Relaxed structures: Fm-3m Co(110) on F-43m ZnTe(110)

3 cells of Co(110) on 1 of ZnTe(110), with [1-1-2] along [1-10]; the film is strained by +0.3% and +0.3% in the plane and −0.4% along its normal. The learned potential PET-MAD placed the film on the substrate, for up to three pairs of terminations. DFT then relaxed up to 6 Å on each side of the interface, with the rest of the substrate held and the rest of the film rigid, and the same atoms of each slab alone.

The slab of F-43m ZnTe(110) alone (9 Te and 9 Zn atoms), relaxed in r2SCAN+rVV10:
18
Lattice="4.303 0 0 0 6.0853 0 0 0 30.72" pbc="T T F"
Te 2.148 4.4 6.574
Zn 4.298 5.62 7.302
Zn 2.15 3.059 8.835
Te 4.3 1.528 8.939
Te 2.152 4.547 11.043
Zn 0.001 6.075 11.086
Te 0 1.521 13.209
Zn 2.151 3.043 13.209
Zn 0 0 15.36
Te 2.151 4.564 15.36
Te 0 1.521 17.512
Zn 2.151 3.043 17.512
Zn 0.003 6.072 19.637
Te 2.152 4.545 19.679
Te 0.001 1.53 21.778
Zn 2.152 3.061 21.889
Zn 0 5.621 23.417
Te 2.154 4.405 24.146
